Relaxed surfaces of TiCaN2 (Cmc21)

Miller indices refer to the conventional cell with roughly a = 3.5 Å, b = 11.8 Å, c = 5.0 Å. A slab's termination, or an adsorbate's site, needn't be the most stable one. Unless it was free, the lattice is the bulk crystal's, which may come from another functional.

A (130) slab (8 Ca, 16 N and 8 Ti atoms), relaxed in r2SCAN:
32
Lattice="5.2486 0 0 0 8.0731 0 0 0 24.0358" pbc="T T F"
N 0.792 7.455 7.517
Ti 2.564 7.212 7.672
Ca 0.137 5.198 8.029
Ca 2.738 2.87 8.142
N 2.902 5.377 8.229
N 0.292 2.637 8.285
N 3.317 0.64 8.453
Ti 5.245 0.826 8.634
Ti 2.563 5.244 10.178
N 0.694 5.451 10.244
N 0.238 0.607 10.634
Ca 0.108 3.207 10.642
Ca 2.741 0.819 10.753
N 2.857 3.374 10.787
N 3.314 6.671 11.136
Ti 5.187 6.837 11.276
Ti 2.562 3.237 12.76
N 0.69 3.403 12.9
N 0.233 6.7 13.249
Ca 0.117 1.182 13.283
N 2.862 1.394 13.402
Ca 2.733 6.867 13.394
N 3.319 4.623 13.792
Ti 5.187 4.83 13.858
Ti 2.62 1.175 15.402
N 0.693 1.361 15.582
N 0.277 4.697 15.807
N 2.917 7.437 15.751
Ca 0.114 7.204 15.894
Ca 2.762 4.877 16.007
Ti 5.189 2.862 16.364
N 3.416 2.619 16.519
